Relaxed structures: P-62m Pd2Si(11-21) on Fm-3m SrO(100)

2 cells of Pd2Si(11-21) on 8 of SrO(100), with [2-1-1-3] along [011]; the film is strained by +4.3% and −4.7% in the plane and −0.3% along its normal. The learned potential PET-MAD placed the film on the substrate, for up to three pairs of terminations. DFT then relaxed up to 6 Å on each side of the interface, with the rest of the substrate held and the rest of the film rigid, and the same atoms of each slab alone.

The interface (56 O, 60 Pd, 30 Si and 56 Sr atoms), relaxed in r2SCAN+rVV10:
202
Lattice="-7.2816 0 0 -3.6408 -14.5632 0 0 0 43.2" pbc="T T F"
O -9.103 -12.747 7.436
O -5.462 -12.747 7.436
Sr -7.282 -10.922 7.365
Sr -3.641 -10.922 7.365
O -9.103 -9.106 7.436
O -5.462 -9.106 7.436
Sr -7.282 -7.282 7.365
Sr -3.641 -7.282 7.365
O -5.462 -5.466 7.436
O -1.821 -5.466 7.436
Sr -7.282 -3.641 7.365
Sr -3.641 -3.641 7.365
O -5.462 -1.825 7.436
O -1.821 -1.825 7.436
Sr -3.641 0 7.365
Sr 0 0 7.365
Sr -9.102 -12.741 9.915
Sr -5.461 -12.741 9.915
O -7.283 -10.921 9.916
O -3.642 -10.921 9.916
Sr -9.102 -9.1 9.915
Sr -5.461 -9.1 9.915
O -7.283 -7.28 9.916
O -3.642 -7.28 9.916
Sr -5.461 -5.46 9.915
Sr -1.82 -5.46 9.915
O -7.283 -3.639 9.916
O -3.642 -3.639 9.916
Sr -5.461 -1.819 9.915
Sr -1.82 -1.819 9.915
O -3.642 0.001 9.916
O -0.001 0.001 9.916
O -9.102 -12.743 12.497
O -5.461 -12.743 12.497
Sr -7.282 -10.922 12.497
Sr -3.641 -10.922 12.497
O -9.102 -9.102 12.497
O -5.461 -9.102 12.497
Sr -7.282 -7.282 12.497
Sr -3.641 -7.282 12.497
O -5.461 -5.461 12.497
O -1.82 -5.461 12.497
Sr -7.282 -3.641 12.497
Sr -3.641 -3.641 12.497
O -5.461 -1.82 12.497
O -1.82 -1.82 12.497
Sr -3.641 0 12.497
Sr 0 0 12.497
Sr -9.102 -12.743 15.071
Sr -5.461 -12.743 15.071
O -7.282 -10.922 15.071
O -3.641 -10.922 15.071
Sr -9.102 -9.102 15.071
Sr -5.461 -9.102 15.071
O -7.282 -7.282 15.071
O -3.641 -7.282 15.071
Sr -5.461 -5.461 15.071
Sr -1.82 -5.461 15.071
O -7.282 -3.641 15.071
O -3.641 -3.641 15.071
Sr -5.461 -1.82 15.071
Sr -1.82 -1.82 15.071
O -3.641 0 15.071
O 0 0 15.071
O -9.102 -12.743 17.645
O -5.461 -12.743 17.645
Sr -7.282 -10.922 17.645
Sr -3.641 -10.922 17.645
O -9.102 -9.102 17.645
O -5.461 -9.102 17.645
Sr -7.282 -7.282 17.645
Sr -3.641 -7.282 17.645
O -5.461 -5.461 17.645
O -1.82 -5.461 17.645
Sr -7.282 -3.641 17.645
Sr -3.641 -3.641 17.645
O -5.461 -1.82 17.645
O -1.82 -1.82 17.645
Sr -3.641 0 17.645
Sr 0 0 17.645
Sr -9.103 -12.777 20.177
Sr -5.453 -12.757 20.204
O -7.26 -10.876 20.24
O -3.662 -10.884 20.224
Sr -9.108 -9.133 20.225
Sr -5.458 -9.126 20.212
Sr -1.82 -5.452 20.224
Sr -5.467 -5.447 20.209
O -7.269 -3.689 20.227
O -3.654 -3.698 20.235
Sr -5.462 -1.808 20.197
Sr -1.811 -1.792 20.188
O -7.282 -0.006 20.181
O -3.63 -0.007 20.173
O -7.216 -7.29 20.309
O -3.71 -7.279 20.323
O -9.095 -12.763 22.568
O -5.462 -12.731 22.599
O -9.118 -9.105 22.637
O -1.801 -5.493 22.643
O -5.45 -1.849 22.571
O -1.805 -1.81 22.619
Sr -7.255 -14.554 22.776
Sr -3.577 -11.102 22.839
Sr -7.35 -3.507 22.82
Sr -3.575 -3.531 22.826
Sr -7.36 -11.052 22.851
Sr -7.444 -7.32 22.876
Sr -3.486 -7.282 22.901
Sr -7.254 -0.008 22.883
O -5.449 -9.157 23.247
O -5.525 -5.383 23.24
Si -5.332 -9.253 24.933
Si -5.64 -5.319 24.922
Pd -5.027 -0.192 25.612
Pd -1.46 -2.447 25.705
Pd -5.533 -11.521 25.826
Pd -3.133 -9.851 25.754
Pd -6.447 -7.353 25.841
Pd -8.188 -5.251 25.781
Pd -6.003 -2.968 25.841
Si -3.759 -2.088 25.762
Si -7.852 -12.424 25.904
Pd -5.93 -14.353 25.986
Pd -3.788 -7.22 25.967
Pd -3.661 -4.444 26.043
Pd -10.34 -12.688 26.058
Pd -7.579 -9.822 26.307
Si -8.779 -7.668 26.341
Si -7.266 -0.532 26.286
Si -1.816 -3.896 27.636
Si -3.825 -11.097 27.658
Si -4.972 -6.298 27.821
Si -6.878 -13.588 27.953
Pd -5.066 -8.908 27.956
Pd -3.209 -1.613 28.04
Pd -8.713 -11.703 28.077
Pd -6.762 -4.527 28.06
Pd -2.44 -6.256 28.233
Pd -2.305 -9.044 28.31
Pd -7.704 -1.916 28.252
Pd -9.07 -14.508 28.354
Pd -4.463 -13.756 28.352
Pd -7.192 -7.24 28.439
Pd -5.949 -11.506 28.792
Si -7.337 -9.599 28.797
Pd -4.093 -4.204 28.826
Si -5.473 -2.321 28.813
Si -9.613 -12.992 30.122
Pd -3.576 -10.854 30.134
Si -3.545 -8.119 30.102
Si -7.779 -5.698 30.127
Si -1.655 -0.907 30.143
Pd -1.75 -3.557 30.153
Pd -5.295 -6.341 30.317
Pd -7.149 -13.645 30.35
Pd -8.13 -11.049 30.676
Pd -5.703 -9.101 30.688
Pd -8.335 -8.26 30.736
Pd -6.31 -3.768 30.676
Pd -3.883 -1.819 30.688
Pd -6.514 -0.979 30.736
Pd -4.46 -13.355 31.184
Pd -2.64 -6.073 31.184
Si -5.857 -11.447 31.255
Si -4.037 -4.165 31.255
Si -9.39 -9.935 32.393
Si -6.346 -7.526 32.403
Si -7.569 -2.654 32.393
Si -4.526 -0.244 32.403
Pd -9.425 -12.615 32.594
Pd -7.604 -5.333 32.594
Pd -3.908 -8.16 32.656
Pd -2.087 -0.878 32.656
Pd -6.724 -12.885 33.014
Pd -4.265 -10.866 32.993
Pd -4.904 -5.604 33.014
Pd -2.444 -3.584 32.993
Pd -6.973 -10.13 33.073
Pd -5.152 -2.848 33.073
Pd -8.486 -7.877 33.446
Pd -6.666 -0.596 33.446
Si -4.412 -13.241 33.63
Si -2.592 -5.96 33.63
Si -7.85 -11.924 34.945
Pd -9.6 -10.074 34.858
Si -4.761 -9.461 34.943
Pd -6.09 -7.321 34.865
Si -6.03 -4.642 34.945
Pd -7.779 -2.792 34.858
Si -2.941 -2.179 34.943
Pd -4.269 -0.039 34.865
Pd -5.41 -11.889 35.313
Pd -3.589 -4.608 35.313
Pd -10.044 -12.863 35.372
Pd -3.336 -7.472 35.373
Pd -8.224 -5.581 35.372
Pd -1.515 -0.19 35.373
Pd -7.003 -9.779 35.813
Pd -5.182 -2.497 35.813
Si -8.353 -7.926 35.868
Si -6.532 -0.644 35.868

The strained slab of P-62m Pd2Si(11-21) alone (60 Pd and 30 Si atoms), relaxed in r2SCAN+rVV10:
90
Lattice="-7.2816 0 0 -3.6408 -14.5632 0 0 0 24" pbc="T T F"
Pd -8.157 -14.47 6.939
Si -8.146 -11.992 6.916
Pd -2.672 -10.095 6.928
Si -5.004 -9.46 6.867
Pd -6.336 -7.189 6.939
Si -6.325 -4.711 6.917
Pd -0.851 -2.813 6.927
Si -3.183 -2.178 6.867
Pd -5.689 -11.932 7.163
Pd -3.867 -4.649 7.163
Pd -10.371 -12.825 7.29
Pd -3.641 -7.479 7.277
Pd -8.55 -5.543 7.289
Pd -1.821 -0.197 7.276
Si -8.659 -7.893 7.421
Si -6.839 -0.612 7.42
Pd -7.266 -9.788 7.691
Pd -5.446 -2.506 7.691
Si -6.856 -13.486 8.829
Si -3.89 -11.093 8.805
Si -5.035 -6.205 8.83
Si -2.069 -3.811 8.805
Pd -8.753 -11.695 9.297
Pd -5.074 -8.828 9.266
Pd -6.933 -4.414 9.296
Pd -3.254 -1.545 9.266
Pd -9.115 -14.46 9.53
Pd -2.329 -9.069 9.497
Pd -7.293 -7.178 9.531
Pd -0.508 -1.788 9.497
Pd -4.474 -13.601 9.647
Pd -2.65 -6.317 9.647
Pd -6.023 -11.418 9.966
Pd -4.203 -4.136 9.966
Si -7.374 -9.514 10.125
Si -5.553 -2.232 10.125
Pd -3.611 -10.899 11.301
Pd -1.791 -3.617 11.301
Pd -7.101 -13.635 11.394
Si -9.596 -13.005 11.361
Si -3.535 -8.147 11.352
Pd -5.28 -6.353 11.395
Si -7.776 -5.724 11.361
Si -1.715 -0.865 11.352
Pd -8.15 -11.045 11.899
Pd -5.723 -9.097 11.912
Pd -6.329 -3.764 11.899
Pd -3.902 -1.815 11.912
Pd -8.354 -8.256 11.959
Pd -6.534 -0.975 11.959
Pd -4.48 -13.351 12.407
Pd -2.66 -6.069 12.407
Si -5.877 -11.443 12.478
Si -4.056 -4.161 12.478
Si -9.409 -9.931 13.616
Si -6.366 -7.522 13.626
Si -7.589 -2.65 13.616
Si -4.546 -0.24 13.626
Pd -9.444 -12.611 13.817
Pd -7.624 -5.329 13.817
Pd -3.927 -8.156 13.88
Pd -2.107 -0.874 13.88
Pd -6.744 -12.881 14.238
Pd -4.284 -10.862 14.217
Pd -4.924 -5.6 14.238
Pd -2.464 -3.58 14.217
Pd -6.992 -10.126 14.296
Pd -5.172 -2.844 14.296
Pd -8.506 -7.873 14.669
Pd -6.686 -0.592 14.669
Si -4.432 -13.237 14.854
Si -2.612 -5.956 14.854
Pd -9.619 -10.07 16.082
Pd -6.109 -7.317 16.088
Pd -7.799 -2.788 16.082
Pd -4.289 -0.035 16.088
Si -7.87 -11.92 16.169
Si -4.781 -9.457 16.166
Si -6.049 -4.638 16.169
Si -2.961 -2.175 16.166
Pd -5.429 -11.886 16.536
Pd -3.609 -4.604 16.536
Pd -10.064 -12.859 16.596
Pd -3.355 -7.468 16.596
Pd -8.243 -5.577 16.596
Pd -1.535 -0.186 16.596
Pd -7.022 -9.775 17.036
Pd -5.202 -2.493 17.036
Si -8.372 -7.922 17.092
Si -6.552 -0.64 17.092
